Relaxed structures from a DFT study of the etch step (*N)3Si(NH2) + H2O(g) → (*N)3Si(OH) + NH3(g) (H2O replacing NH2) on amorphous Si3N4 with 4.3 NH2 and 4.3 NH per nm²

They can include metastable forms, forms that only their symmetry keeps from distorting, and reference structures, such as a clean host or a free molecule. Many lattices were held, and may come from another functional. Learned potentials proposed many of the starting structures, and made any amorphous part.

A slab (30 H, 46 N, 1 O and 31 Si atoms), relaxed in r2SCAN+rVV10 with the first 39 atoms held:
108
Lattice="10.7284 0 0 0.5929 10.8538 0 0 0 25" pbc="T T F"
H 2.188 4.547 6
H 5.754 2.33 6.18
H 10.494 4.261 6.169
H 3.997 7.335 6.398
H 6.981 8.052 6.418
H 3.483 2.948 6.589
H 6.258 10.457 6.727
H 5.228 4.859 6.786
Si 1.007 4.577 6.898
H 1.956 8.568 7.009
H 10.335 1.802 7.179
N 3.734 6.919 7.282
Si 5.192 1.868 7.478
N 3.711 2.662 7.536
N 8.811 6.255 7.483
H 2.967 10.382 7.474
N 5.474 0.144 7.553
H 8.732 0.884 7.606
H 11.187 8.916 7.608
N 0.959 6.191 7.706
Si 7.428 7.49 7.714
N 8.138 0.096 7.828
Si 4.791 5.75 7.882
Si 2.231 7.385 7.867
N 10.335 8.554 8.019
N 1.193 3.546 8.275
Si 10.277 6.88 8.401
N 3.258 10.443 8.433
Si 10.619 2.415 8.501
N 6.178 6.616 8.522
Si 6.697 0.455 8.707
N 6.376 2.136 8.839
Si 2.889 3.427 8.774
Si 9.291 9.658 8.783
Si 8.696 4.95 8.914
N 7.897 8.588 8.904
N 9.094 3.269 8.985
N 3.942 4.813 9.137
N 2.371 7.853 9.543
N 0.533 1.124 9.543
Si 2.257 0.796 9.618
Si 3.483 9.258 9.619
Si 7.498 3.031 9.839
N 9.811 5.949 9.792
N 7.272 4.741 9.888
N 3.035 2.277 10.033
N 4.978 8.623 9.983
Si 6.636 8.916 10.033
Si 6.414 6.192 10.214
N 7.096 10.53 10.338
N 9.64 10.525 10.317
Si 3.876 5.104 10.812
N 3.423 10.548 10.8
Si 10.526 0.271 10.886
Si 1.949 7.049 11.074
N 7.02 7.589 11.1
N 2.236 5.334 11.201
N 5.001 6.274 11.242
N 7.797 2.482 11.465
Si 10.072 5.731 11.46
Si 8.417 10.345 11.508
N 4.597 3.81 11.612
Si 4.708 7.939 11.595
N 0.966 9.69 11.608
Si 3.607 2.474 11.668
N 11.107 7.068 11.761
N 10.585 4.157 11.957
N 3.035 7.964 12.141
N 4.725 1.278 12.218
N 10.513 1.369 12.246
Si 4.388 10.703 12.239
Si 9.469 2.788 12.294
Si 10.639 8.584 12.419
N 8.957 8.87 12.373
Si 6.424 1.789 12.527
H 5.008 4.088 12.495
N 8.744 6.038 12.517
Si 7.92 7.514 12.534
N 5.266 9.273 12.567
N 2.24 2.731 12.737
Si 1.562 4.383 12.679
Si 2.152 9.354 12.821
N 7.357 0.397 12.887
Si 1.282 1.368 13.226
H 8.501 5.302 13.169
H 2.996 6.087 13.258
N 2.963 10.816 13.298
H 5.766 9.116 13.437
O 2.595 5.325 13.697
H 7.791 10.672 13.702
N 6.139 2.813 13.873
N 8.926 3.011 13.942
N 0.873 8.801 13.875
N 7.026 7.638 14.024
H 8.247 2.297 14.192
H 6.777 3.511 14.217
H 6.357 6.901 14.222
H 5.221 2.84 14.29
N 0.638 4.359 14.542
H 10.42 4.724 14.512
H 1.015 8.044 14.533
H 9.682 2.844 14.594
H 7.614 7.763 14.84
N 0.705 1.534 14.876
H 0.623 3.408 14.947
H 10.671 0.877 15.033
H 1.235 4.962 15.096
H 1.44 1.273 15.527

A slab (30 H, 46 N, 1 O and 31 Si atoms), relaxed in r2SCAN+rVV10 with the first 39 atoms held:
108
Lattice="10.7284 0 0 0.5929 10.8538 0 0 0 25" pbc="T T F"
H 2.188 4.547 6
H 5.754 2.33 6.18
H 10.494 4.261 6.169
H 3.997 7.335 6.398
H 6.981 8.052 6.418
H 3.483 2.948 6.589
H 6.258 10.457 6.727
H 5.228 4.859 6.786
Si 1.007 4.577 6.898
H 1.956 8.568 7.009
H 10.335 1.802 7.179
N 3.734 6.919 7.282
Si 5.192 1.868 7.478
N 3.711 2.662 7.536
N 8.811 6.255 7.483
H 2.967 10.382 7.474
N 5.474 0.144 7.553
H 8.732 0.884 7.606
H 11.187 8.916 7.608
N 0.959 6.191 7.706
Si 7.428 7.49 7.714
N 8.138 0.096 7.828
Si 4.791 5.75 7.882
Si 2.231 7.385 7.867
N 10.335 8.554 8.019
N 1.193 3.546 8.275
Si 10.277 6.88 8.401
N 3.258 10.443 8.433
Si 10.619 2.415 8.501
N 6.178 6.616 8.522
Si 6.697 0.455 8.707
N 6.376 2.136 8.839
Si 2.889 3.427 8.774
Si 9.291 9.658 8.783
Si 8.696 4.95 8.914
N 7.897 8.588 8.904
N 9.094 3.269 8.985
N 3.942 4.813 9.137
N 2.371 7.853 9.543
Si 2.258 0.793 9.618
N 0.536 1.136 9.561
Si 3.487 9.261 9.626
Si 7.496 3.028 9.84
N 9.802 5.964 9.79
N 7.275 4.741 9.893
N 3.067 2.263 10.002
N 4.979 8.623 9.996
Si 6.638 8.917 10.039
Si 6.425 6.2 10.216
N 7.098 10.531 10.342
N 9.641 10.521 10.316
Si 3.919 5.098 10.82
N 3.424 10.555 10.806
Si 10.52 0.271 10.899
Si 1.961 7.069 11.096
N 7.034 7.591 11.099
N 5.012 6.284 11.248
N 2.29 5.343 11.253
N 7.783 2.453 11.457
Si 10.031 5.747 11.453
Si 8.42 10.344 11.511
Si 3.645 2.451 11.627
N 4.623 3.794 11.599
Si 4.698 7.944 11.613
N 0.962 9.682 11.609
N 10.523 4.119 11.839
N 11.112 7.051 11.771
N 3.03 7.988 12.146
N 4.734 1.269 12.237
N 10.475 1.359 12.267
Si 9.427 2.775 12.295
Si 4.377 10.705 12.259
Si 1.455 4.254 12.369
Si 10.634 8.58 12.424
N 8.957 8.865 12.373
Si 6.441 1.777 12.545
H 5.097 4.016 12.471
N 8.724 6.029 12.517
Si 7.915 7.512 12.544
N 2.216 2.706 12.598
N 5.26 9.276 12.584
Si 2.143 9.371 12.837
N 7.377 0.391 12.901
Si 1.258 1.397 13.24
H 8.572 5.327 13.235
N 2.945 10.834 13.309
H 5.767 9.119 13.451
H 7.835 10.667 13.721
N 6.169 2.87 13.83
H 1.4 5.939 13.774
N 8.972 3.211 13.902
O 1.531 4.985 13.858
N 0.858 8.814 13.875
N 7.028 7.642 14.034
H 6.9 3.459 14.2
H 6.366 6.897 14.227
H 8.561 2.464 14.45
H 5.335 2.801 14.393
H 9.707 3.629 14.468
H 0.95 8.163 14.643
N 0.747 1.759 14.842
H 7.628 7.74 14.845
H 10.645 1.253 15.123
H 1.468 1.607 15.537
H 0.616 4.566 15.691
N 10.605 4.507 16.391
H 10.752 3.631 16.88
H 10.761 5.25 17.065

A slab (30 H, 46 N, 1 O and 31 Si atoms), relaxed in r2SCAN+rVV10 with the first 39 atoms held:
108
Lattice="10.7284 0 0 0.5929 10.8538 0 0 0 25" pbc="T T F"
H 2.188 4.547 6
H 5.754 2.33 6.18
H 10.494 4.261 6.169
H 3.997 7.335 6.398
H 6.981 8.052 6.418
H 3.483 2.948 6.589
H 6.258 10.457 6.727
H 5.228 4.859 6.786
Si 1.007 4.577 6.898
H 1.956 8.568 7.009
H 10.335 1.802 7.179
N 3.734 6.919 7.282
Si 5.192 1.868 7.478
N 3.711 2.662 7.536
N 8.811 6.255 7.483
H 2.967 10.382 7.474
N 5.474 0.144 7.553
H 8.732 0.884 7.606
H 11.187 8.916 7.608
N 0.959 6.191 7.706
Si 7.428 7.49 7.714
N 8.138 0.096 7.828
Si 4.791 5.75 7.882
Si 2.231 7.385 7.867
N 10.335 8.554 8.019
N 1.193 3.546 8.275
Si 10.277 6.88 8.401
N 3.258 10.443 8.433
Si 10.619 2.415 8.501
N 6.178 6.616 8.522
Si 6.697 0.455 8.707
N 6.376 2.136 8.839
Si 2.889 3.427 8.774
Si 9.291 9.658 8.783
Si 8.696 4.95 8.914
N 7.897 8.588 8.904
N 9.094 3.269 8.985
N 3.942 4.813 9.137
N 2.371 7.853 9.543
Si 2.26 0.793 9.617
N 0.539 1.14 9.563
Si 3.484 9.262 9.628
Si 7.495 3.029 9.842
N 9.803 5.962 9.789
N 7.273 4.742 9.892
N 3.076 2.26 9.995
N 4.979 8.622 9.988
Si 6.639 8.919 10.039
Si 6.427 6.202 10.219
N 7.1 10.531 10.341
N 9.642 10.523 10.314
Si 3.919 5.094 10.815
N 3.427 10.558 10.807
Si 10.521 0.272 10.9
Si 1.963 7.075 11.102
N 7.026 7.594 11.108
N 2.3 5.351 11.271
N 5.008 6.285 11.26
N 7.788 2.465 11.461
Si 10.035 5.749 11.453
Si 8.422 10.336 11.51
Si 3.659 2.447 11.614
N 4.644 3.79 11.589
Si 4.702 7.96 11.607
N 0.963 9.685 11.608
N 10.534 4.122 11.841
N 11.112 7.055 11.764
N 3.034 8 12.138
N 4.74 1.268 12.233
N 10.481 1.364 12.269
Si 9.427 2.779 12.285
Si 4.376 10.709 12.265
Si 1.469 4.262 12.384
Si 10.636 8.579 12.422
N 8.96 8.86 12.367
H 5.033 4.037 12.495
N 8.722 6.026 12.514
Si 6.447 1.775 12.555
N 2.232 2.704 12.578
Si 7.913 7.512 12.558
N 5.258 9.283 12.586
Si 2.142 9.374 12.839
N 7.379 0.385 12.892
Si 1.27 1.407 13.224
H 8.589 5.32 13.234
H 4.702 5.867 13.315
N 2.939 10.84 13.313
H 5.791 9.123 13.438
H 7.881 10.688 13.734
N 6.211 2.799 13.9
N 8.994 3.236 13.9
N 0.858 8.819 13.874
N 1.643 4.997 13.958
H 1.202 5.906 14.048
N 7.038 7.665 14.043
H 6.793 3.603 14.08
O 4.558 5.567 14.226
H 5.283 2.924 14.276
H 3.586 5.422 14.25
H 6.343 6.97 14.307
H 8.425 2.572 14.416
H 9.835 3.402 14.447
H 0.963 8.167 14.639
H 1.346 4.396 14.721
N 0.787 1.86 14.825
H 7.623 7.86 14.847
H 10.723 1.328 15.17
H 1.54 1.759 15.497

A slab (30 H, 46 N, 1 O and 31 Si atoms), relaxed in r2SCAN+rVV10 with the first 39 atoms held:
108
Lattice="10.7284 0 0 0.5929 10.8538 0 0 0 25" pbc="T T F"
H 2.188 4.547 6
H 5.754 2.33 6.18
H 10.494 4.261 6.169
H 3.997 7.335 6.398
H 6.981 8.052 6.418
H 3.483 2.948 6.589
H 6.258 10.457 6.727
H 5.228 4.859 6.786
Si 1.007 4.577 6.898
H 1.956 8.568 7.009
H 10.335 1.802 7.179
N 3.734 6.919 7.282
Si 5.192 1.868 7.478
N 3.711 2.662 7.536
N 8.811 6.255 7.483
H 2.967 10.382 7.474
N 5.474 0.144 7.553
H 8.732 0.884 7.606
H 11.187 8.916 7.608
N 0.959 6.191 7.706
Si 7.428 7.49 7.714
N 8.138 0.096 7.828
Si 4.791 5.75 7.882
Si 2.231 7.385 7.867
N 10.335 8.554 8.019
N 1.193 3.546 8.275
Si 10.277 6.88 8.401
N 3.258 10.443 8.433
Si 10.619 2.415 8.501
N 6.178 6.616 8.522
Si 6.697 0.455 8.707
N 6.376 2.136 8.839
Si 2.889 3.427 8.774
Si 9.291 9.658 8.783
Si 8.696 4.95 8.914
N 7.897 8.588 8.904
N 9.094 3.269 8.985
N 3.942 4.813 9.137
N 2.371 7.853 9.543
Si 2.254 0.798 9.614
N 0.534 1.137 9.563
Si 3.478 9.264 9.634
Si 7.495 3.031 9.84
N 9.803 5.962 9.788
N 7.271 4.742 9.886
N 3.077 2.262 9.996
N 4.979 8.656 10.036
Si 6.643 8.912 10.036
Si 6.419 6.198 10.214
N 7.097 10.527 10.344
N 9.639 10.516 10.317
Si 3.916 5.094 10.82
N 3.4 10.56 10.81
Si 10.516 0.267 10.901
Si 1.957 7.071 11.108
N 7.035 7.585 11.088
N 4.999 6.29 11.228
N 2.289 5.348 11.264
N 7.785 2.468 11.459
Si 10.028 5.746 11.453
Si 8.415 10.328 11.511
Si 3.657 2.452 11.618
N 4.632 3.803 11.629
Si 4.701 7.941 11.628
N 0.948 9.676 11.614
N 10.526 4.114 11.83
N 11.102 7.053 11.77
N 4.737 1.257 12.213
N 3.029 7.989 12.159
Si 4.366 10.705 12.249
N 10.479 1.358 12.271
Si 9.422 2.774 12.282
Si 1.46 4.255 12.374
Si 10.613 8.574 12.432
N 8.93 8.849 12.377
N 8.717 6.012 12.52
Si 6.442 1.775 12.553
N 2.226 2.697 12.58
H 4.9 4.124 12.562
Si 7.886 7.486 12.551
N 5.264 9.268 12.642
Si 2.125 9.367 12.843
N 7.388 0.392 12.885
Si 1.267 1.401 13.227
H 8.575 5.272 13.205
N 2.941 10.825 13.319
H 5.213 9.074 13.638
H 7.907 10.71 13.738
N 6.217 2.753 13.934
N 8.992 3.241 13.896
N 1.619 4.997 13.945
N 0.84 8.819 13.881
H 1.176 5.905 14.03
N 6.945 7.407 14.013
H 6.774 3.585 14.063
H 4.886 6.043 14.099
H 3.522 5.291 14.242
H 5.276 2.93 14.254
H 8.407 2.591 14.412
H 9.835 3.39 14.444
O 4.489 5.218 14.408
H 7.243 6.67 14.642
H 6.852 8.256 14.553
H 1.333 4.401 14.716
H 0.934 8.175 14.654
N 0.782 1.849 14.827
H 10.727 1.309 15.177
H 1.538 1.77 15.5

A slab (30 H, 46 N, 1 O and 31 Si atoms), relaxed in r2SCAN+rVV10 with the first 39 atoms held:
108
Lattice="10.7284 0 0 0.5929 10.8538 0 0 0 25" pbc="T T F"
H 2.188 4.547 6
H 5.754 2.33 6.18
H 10.494 4.261 6.169
H 3.997 7.335 6.398
H 6.981 8.052 6.418
H 3.483 2.948 6.589
H 6.258 10.457 6.727
H 5.228 4.859 6.786
Si 1.007 4.577 6.898
H 1.956 8.568 7.009
H 10.335 1.802 7.179
N 3.734 6.919 7.282
Si 5.192 1.868 7.478
N 3.711 2.662 7.536
N 8.811 6.255 7.483
H 2.967 10.382 7.474
N 5.474 0.144 7.553
H 8.732 0.884 7.606
H 11.187 8.916 7.608
N 0.959 6.191 7.706
Si 7.428 7.49 7.714
N 8.138 0.096 7.828
Si 4.791 5.75 7.882
Si 2.231 7.385 7.867
N 10.335 8.554 8.019
N 1.193 3.546 8.275
Si 10.277 6.88 8.401
N 3.258 10.443 8.433
Si 10.619 2.415 8.501
N 6.178 6.616 8.522
Si 6.697 0.455 8.707
N 6.376 2.136 8.839
Si 2.889 3.427 8.774
Si 9.291 9.658 8.783
Si 8.696 4.95 8.914
N 7.897 8.588 8.904
N 9.094 3.269 8.985
N 3.942 4.813 9.137
N 2.371 7.853 9.543
Si 2.26 0.793 9.618
N 0.539 1.14 9.566
Si 3.487 9.262 9.628
Si 7.495 3.029 9.841
N 9.805 5.957 9.788
N 7.274 4.742 9.893
N 3.084 2.256 9.988
N 4.978 8.623 10
Si 6.638 8.917 10.039
Si 6.425 6.201 10.217
N 7.098 10.531 10.341
N 9.641 10.524 10.317
Si 3.924 5.099 10.821
N 3.423 10.556 10.809
Si 10.521 0.27 10.901
Si 1.958 7.076 11.097
N 7.039 7.589 11.098
N 2.299 5.353 11.273
N 5.013 6.287 11.252
N 7.784 2.46 11.462
Si 10.032 5.745 11.452
Si 8.417 10.343 11.511
Si 3.659 2.447 11.61
N 4.637 3.793 11.592
Si 4.694 7.948 11.617
N 0.961 9.679 11.603
N 10.52 4.112 11.842
N 11.104 7.058 11.751
N 3.026 7.991 12.149
N 4.735 1.267 12.234
N 10.48 1.351 12.278
Si 9.419 2.762 12.289
Si 4.37 10.708 12.268
Si 1.458 4.254 12.36
Si 10.63 8.578 12.416
N 8.954 8.866 12.374
N 2.218 2.701 12.542
H 5.082 4.022 12.476
N 8.725 6.024 12.518
Si 7.918 7.51 12.543
Si 6.436 1.779 12.56
N 5.252 9.278 12.592
Si 2.135 9.374 12.837
N 7.37 0.388 12.896
Si 1.276 1.417 13.225
H 8.601 5.325 13.246
N 2.929 10.836 13.315
H 5.771 9.123 13.451
H 7.867 10.684 13.734
N 6.187 2.845 13.863
N 8.998 3.181 13.923
N 1.603 5.006 13.939
H 1.577 6.02 13.892
N 0.85 8.816 13.872
N 7.03 7.639 14.033
H 6.863 3.541 14.135
H 6.388 6.883 14.247
H 5.296 2.915 14.346
H 8.433 2.472 14.384
H 9.867 3.218 14.457
H 0.916 4.694 14.619
H 0.94 8.161 14.636
N 0.853 1.959 14.812
H 2.99 4.148 14.782
H 7.614 7.802 14.844
H 0.283 1.31 15.345
H 1.689 2.18 15.35
O 3.6 3.572 15.313
H 3.808 4.092 16.095

A slab (30 H, 46 N, 1 O and 31 Si atoms), relaxed in r2SCAN+rVV10 with the first 39 atoms held:
108
Lattice="10.7284 0 0 0.5929 10.8538 0 0 0 25" pbc="T T F"
H 2.188 4.547 6
H 5.754 2.33 6.18
H 10.494 4.261 6.169
H 3.997 7.335 6.398
H 6.981 8.052 6.418
H 3.483 2.948 6.589
H 6.258 10.457 6.727
H 5.228 4.859 6.786
Si 1.007 4.577 6.898
H 1.956 8.568 7.009
H 10.335 1.802 7.179
N 3.734 6.919 7.282
Si 5.192 1.868 7.478
N 3.711 2.662 7.536
N 8.811 6.255 7.483
H 2.967 10.382 7.474
N 5.474 0.144 7.553
H 8.732 0.884 7.606
H 11.187 8.916 7.608
N 0.959 6.191 7.706
Si 7.428 7.49 7.714
N 8.138 0.096 7.828
Si 4.791 5.75 7.882
Si 2.231 7.385 7.867
N 10.335 8.554 8.019
N 1.193 3.546 8.275
Si 10.277 6.88 8.401
N 3.258 10.443 8.433
Si 10.619 2.415 8.501
N 6.178 6.616 8.522
Si 6.697 0.455 8.707
N 6.376 2.136 8.839
Si 2.889 3.427 8.774
Si 9.291 9.658 8.783
Si 8.696 4.95 8.914
N 7.897 8.588 8.904
N 9.094 3.269 8.985
N 3.942 4.813 9.137
N 2.371 7.853 9.543
Si 2.261 0.794 9.618
N 0.539 1.139 9.563
Si 3.484 9.262 9.626
Si 7.494 3.03 9.839
N 9.801 5.965 9.788
N 7.275 4.743 9.892
N 3.078 2.262 9.998
N 4.981 8.633 9.982
Si 6.638 8.923 10.034
Si 6.421 6.201 10.214
N 7.101 10.533 10.342
N 9.643 10.52 10.315
Si 3.917 5.096 10.82
N 3.423 10.555 10.809
Si 10.521 0.268 10.898
Si 1.966 7.071 11.104
N 7.009 7.6 11.112
N 5.003 6.287 11.225
N 2.296 5.348 11.28
Si 10.034 5.748 11.45
N 7.783 2.463 11.459
Si 8.422 10.332 11.511
Si 3.657 2.45 11.622
N 4.635 3.798 11.607
Si 4.727 7.949 11.597
N 0.962 9.679 11.605
N 10.524 4.114 11.82
N 0.385 7.051 11.765
N 3.044 7.996 12.145
N 4.738 1.267 12.236
N 10.477 1.359 12.268
Si 9.424 2.775 12.276
Si 4.375 10.706 12.264
Si 1.455 4.253 12.38
Si 10.635 8.574 12.424
N 8.957 8.854 12.367
Si 6.445 1.773 12.55
H 5.042 4.069 12.496
N 8.73 6.032 12.517
N 2.225 2.698 12.58
Si 7.903 7.508 12.559
N 5.252 9.279 12.59
Si 2.141 9.377 12.834
N 7.379 0.384 12.893
Si 1.265 1.402 13.226
H 8.557 5.308 13.21
N 2.938 10.839 13.313
H 5.814 9.132 13.426
H 7.875 10.682 13.732
H 3.753 6.977 13.843
N 6.199 2.807 13.887
N 8.99 3.228 13.895
N 0.862 8.816 13.872
N 1.564 4.944 13.976
N 6.998 7.635 14.024
H 6.812 3.569 14.132
H 1.06 5.815 14.105
H 6.226 6.994 14.203
H 5.295 2.851 14.33
H 8.458 2.536 14.412
H 9.829 3.426 14.434
H 3.382 5.646 14.41
O 4.104 6.307 14.455
H 0.974 8.164 14.637
H 1.301 4.289 14.707
N 0.778 1.839 14.83
H 7.553 7.726 14.866
H 10.699 1.319 15.157
H 1.522 1.704 15.507

A slab (27 H, 45 N, 1 O and 31 Si atoms), relaxed in r2SCAN+rVV10 with the first 39 atoms held:
104
Lattice="10.7284 0 0 0.5929 10.8538 0 0 0 25" pbc="T T F"
H 2.188 4.547 6
H 5.754 2.33 6.18
H 10.494 4.261 6.169
H 3.997 7.335 6.398
H 6.981 8.052 6.418
H 3.483 2.948 6.589
H 6.258 10.457 6.727
H 5.228 4.859 6.786
Si 1.007 4.577 6.898
H 1.956 8.568 7.009
H 10.335 1.802 7.179
N 3.734 6.919 7.282
Si 5.192 1.868 7.478
N 3.711 2.662 7.536
N 8.811 6.255 7.483
H 2.967 10.382 7.474
N 5.474 0.144 7.553
H 8.732 0.884 7.606
H 11.187 8.916 7.608
N 0.959 6.191 7.706
Si 7.428 7.49 7.714
N 8.138 0.096 7.828
Si 4.791 5.75 7.882
Si 2.231 7.385 7.867
N 10.335 8.554 8.019
N 1.193 3.546 8.275
Si 10.277 6.88 8.401
N 3.258 10.443 8.433
Si 10.619 2.415 8.501
N 6.178 6.616 8.522
Si 6.697 0.455 8.707
N 6.376 2.136 8.839
Si 2.889 3.427 8.774
Si 9.291 9.658 8.783
Si 8.696 4.95 8.914
N 7.897 8.588 8.904
N 9.094 3.269 8.985
N 3.942 4.813 9.137
N 2.371 7.853 9.543
Si 2.259 0.794 9.617
N 0.537 1.136 9.562
Si 3.486 9.261 9.627
Si 7.496 3.029 9.838
N 9.801 5.965 9.788
N 7.274 4.741 9.893
N 3.07 2.262 10.001
N 4.979 8.624 9.997
Si 6.638 8.917 10.039
Si 6.424 6.2 10.216
N 7.1 10.531 10.343
N 9.643 10.52 10.316
Si 3.922 5.096 10.822
N 3.425 10.556 10.806
Si 10.525 0.265 10.899
Si 1.964 7.069 11.099
N 7.036 7.59 11.098
N 5.012 6.285 11.249
N 2.296 5.344 11.264
Si 10.032 5.742 11.449
N 7.787 2.454 11.456
Si 8.422 10.337 11.51
Si 3.652 2.453 11.624
N 4.637 3.792 11.593
Si 4.698 7.946 11.614
N 0.962 9.674 11.604
N 10.523 4.109 11.82
N 0.384 7.045 11.772
N 3.032 7.99 12.146
N 4.736 1.27 12.242
N 10.487 1.351 12.27
Si 9.433 2.766 12.282
Si 4.374 10.707 12.263
Si 1.451 4.257 12.373
Si 10.635 8.574 12.423
N 8.958 8.86 12.373
Si 6.447 1.774 12.541
H 5.1 4.013 12.471
N 8.726 6.022 12.515
Si 7.917 7.506 12.542
N 2.226 2.715 12.591
N 5.259 9.279 12.586
Si 2.141 9.371 12.836
N 7.379 0.386 12.898
Si 1.273 1.412 13.239
H 8.581 5.316 13.232
N 2.937 10.834 13.31
H 5.768 9.123 13.451
H 7.851 10.668 13.723
N 6.193 2.877 13.823
H 1.303 5.898 13.833
N 9.007 3.204 13.91
O 1.479 4.95 13.875
N 0.856 8.817 13.875
N 7.025 7.634 14.03
H 6.94 3.447 14.191
H 6.358 6.894 14.219
H 8.594 2.426 14.419
H 5.397 2.768 14.432
H 9.872 3.418 14.408
H 0.953 8.17 14.645
N 0.786 1.873 14.822
H 7.614 7.745 14.847
H 0.229 1.189 15.321
H 1.541 2.187 15.418

A slab (27 H, 45 N, 1 O and 31 Si atoms), relaxed in r2SCAN+rVV10 with the first 39 atoms held:
104
Lattice="10.7284 0 0 0.5929 10.8538 0 0 0 25" pbc="T T F"
H 2.188 4.547 6
H 5.754 2.33 6.18
H 10.494 4.261 6.169
H 3.997 7.335 6.398
H 6.981 8.052 6.418
H 3.483 2.948 6.589
H 6.258 10.457 6.727
H 5.228 4.859 6.786
Si 1.007 4.577 6.898
H 1.956 8.568 7.009
H 10.335 1.802 7.179
N 3.734 6.919 7.282
Si 5.192 1.868 7.478
N 3.711 2.662 7.536
N 8.811 6.255 7.483
H 2.967 10.382 7.474
N 5.474 0.144 7.553
H 8.732 0.884 7.606
H 11.187 8.916 7.608
N 0.959 6.191 7.706
Si 7.428 7.49 7.714
N 8.138 0.096 7.828
Si 4.791 5.75 7.882
Si 2.231 7.385 7.867
N 10.335 8.554 8.019
N 1.193 3.546 8.275
Si 10.277 6.88 8.401
N 3.258 10.443 8.433
Si 10.619 2.415 8.501
N 6.178 6.616 8.522
Si 6.697 0.455 8.707
N 6.376 2.136 8.839
Si 2.889 3.427 8.774
Si 9.291 9.658 8.783
Si 8.696 4.95 8.914
N 7.897 8.588 8.904
N 9.094 3.269 8.985
N 3.942 4.813 9.137
N 2.371 7.853 9.543
Si 2.262 0.794 9.616
N 0.54 1.142 9.566
Si 3.485 9.26 9.63
Si 7.495 3.03 9.836
N 9.801 5.959 9.783
N 7.273 4.741 9.891
N 3.082 2.258 9.99
N 4.981 8.627 9.996
Si 6.639 8.919 10.038
Si 6.426 6.201 10.216
N 7.104 10.532 10.344
N 9.647 10.522 10.315
Si 3.926 5.095 10.826
N 3.426 10.56 10.808
Si 10.525 0.27 10.9
Si 1.966 7.071 11.107
N 7.036 7.593 11.1
N 5.015 6.285 11.249
N 2.305 5.347 11.296
Si 10.038 5.75 11.445
N 7.788 2.459 11.457
Si 8.428 10.335 11.511
Si 3.664 2.445 11.609
N 4.647 3.787 11.586
Si 4.703 7.947 11.613
N 0.963 9.694 11.625
N 11.105 7.062 11.732
N 10.524 4.114 11.815
N 3.038 8 12.137
N 4.742 1.266 12.241
N 10.481 1.363 12.272
Si 9.431 2.777 12.271
Si 4.375 10.704 12.264
Si 1.453 4.251 12.372
Si 10.643 8.57 12.423
N 8.964 8.863 12.373
Si 6.451 1.77 12.54
H 5.104 4.008 12.467
N 8.725 6.024 12.506
Si 7.922 7.511 12.541
N 2.231 2.695 12.559
N 5.262 9.278 12.589
Si 2.14 9.36 12.849
N 7.39 0.389 12.899
Si 1.276 1.403 13.216
H 8.595 5.332 13.237
N 2.939 10.833 13.32
H 5.78 9.124 13.449
H 7.855 10.666 13.72
N 6.195 2.866 13.829
N 9.006 3.208 13.905
O 1.451 4.928 13.884
N 0.872 8.761 13.879
N 7.036 7.64 14.032
H 6.928 3.461 14.186
H 6.364 6.906 14.227
H 8.59 2.444 14.429
H 5.393 2.764 14.43
H 9.836 3.498 14.412
H 1.02 7.973 14.5
H 1.366 4.238 14.557
N 0.829 1.885 14.827
H 7.63 7.752 14.846
H 10.734 1.406 15.177
H 1.581 1.701 15.484

A slab (27 H, 45 N, 1 O and 31 Si atoms), relaxed in r2SCAN+rVV10 with the first 39 atoms held:
104
Lattice="10.7284 0 0 0.5929 10.8538 0 0 0 25" pbc="T T F"
H 2.188 4.547 6
H 5.754 2.33 6.18
H 10.494 4.261 6.169
H 3.997 7.335 6.398
H 6.981 8.052 6.418
H 3.483 2.948 6.589
H 6.258 10.457 6.727
H 5.228 4.859 6.786
Si 1.007 4.577 6.898
H 1.956 8.568 7.009
H 10.335 1.802 7.179
N 3.734 6.919 7.282
Si 5.192 1.868 7.478
N 3.711 2.662 7.536
N 8.811 6.255 7.483
H 2.967 10.382 7.474
N 5.474 0.144 7.553
H 8.732 0.884 7.606
H 11.187 8.916 7.608
N 0.959 6.191 7.706
Si 7.428 7.49 7.714
N 8.138 0.096 7.828
Si 4.791 5.75 7.882
Si 2.231 7.385 7.867
N 10.335 8.554 8.019
N 1.193 3.546 8.275
Si 10.277 6.88 8.401
N 3.258 10.443 8.433
Si 10.619 2.415 8.501
N 6.178 6.616 8.522
Si 6.697 0.455 8.707
N 6.376 2.136 8.839
Si 2.889 3.427 8.774
Si 9.291 9.658 8.783
Si 8.696 4.95 8.914
N 7.897 8.588 8.904
N 9.094 3.269 8.985
N 3.942 4.813 9.137
N 2.371 7.853 9.543
Si 2.259 0.794 9.617
N 0.537 1.136 9.562
Si 3.486 9.261 9.628
Si 7.496 3.029 9.838
N 9.801 5.965 9.788
N 7.274 4.741 9.892
N 3.071 2.262 10.001
N 4.979 8.624 9.998
Si 6.638 8.916 10.039
Si 6.424 6.2 10.216
N 7.1 10.531 10.343
N 9.643 10.52 10.316
Si 3.922 5.097 10.822
N 3.425 10.556 10.806
Si 10.525 0.265 10.899
Si 1.963 7.069 11.099
N 7.038 7.589 11.098
N 5.012 6.285 11.249
N 2.295 5.344 11.263
Si 10.031 5.741 11.448
N 7.787 2.455 11.457
Si 8.422 10.338 11.51
Si 3.652 2.453 11.623
N 4.637 3.793 11.592
Si 4.698 7.945 11.615
N 0.962 9.673 11.603
N 10.522 4.109 11.818
N 11.112 7.045 11.773
N 3.031 7.99 12.146
N 4.736 1.27 12.242
N 10.487 1.35 12.272
Si 9.432 2.766 12.283
Si 4.374 10.707 12.263
Si 1.45 4.257 12.371
Si 10.634 8.575 12.423
N 8.957 8.861 12.374
Si 6.447 1.775 12.541
H 5.097 4.014 12.472
N 8.723 6.019 12.512
Si 7.918 7.506 12.543
N 2.226 2.716 12.589
N 5.26 9.279 12.585
Si 2.141 9.37 12.835
N 7.379 0.387 12.898
Si 1.274 1.413 13.24
H 8.588 5.318 13.236
N 2.936 10.834 13.31
H 5.757 9.117 13.457
H 7.852 10.67 13.723
N 6.192 2.879 13.823
H 1.298 5.897 13.829
N 9.007 3.205 13.911
O 1.477 4.949 13.873
N 0.856 8.817 13.875
N 7.034 7.635 14.035
H 6.941 3.447 14.191
H 6.411 6.866 14.259
H 8.596 2.426 14.42
H 5.401 2.763 14.437
H 9.873 3.416 14.408
H 0.954 8.168 14.643
N 0.797 1.881 14.823
H 7.624 7.81 14.84
H 0.278 1.188 15.348
H 1.55 2.242 15.396
